Relaxed structures: monolayer MoSSe (S side down) on Zr(0001)

The learned potential PET-MAD placed the sheet on the contact. DFT then relaxed the sheet and the contact's outer planes.

The sheet on a slab of the contact (MoSSeZr4), relaxed in r2SCAN+rVV10:
7
Lattice="3.2367 0 0 -1.6183 2.803 0 0 0 26.7869" pbc="T T F"
Zr 0 1.869 7.03
Zr 0 0 9.466
Zr 0 1.869 12.079
Zr 1.614 0.935 14.678
S 3.232 0.001 16.426
Mo 1.613 0.935 18.113
Se 3.232 0.001 19.774

The sheet on a slab of the contact (MoSSeZr5), relaxed in r2SCAN+rVV10:
8
Lattice="3.2367 0 0 -1.6183 2.803 0 0 0 29.3833" pbc="T T F"
Zr 0 0 7.06
Zr 0 1.869 9.491
Zr 0 0 12.127
Zr 0 1.869 14.671
Zr 1.618 0.935 17.245
S 0 0.001 18.999
Mo 1.618 0.935 20.682
Se 0 0.001 22.344
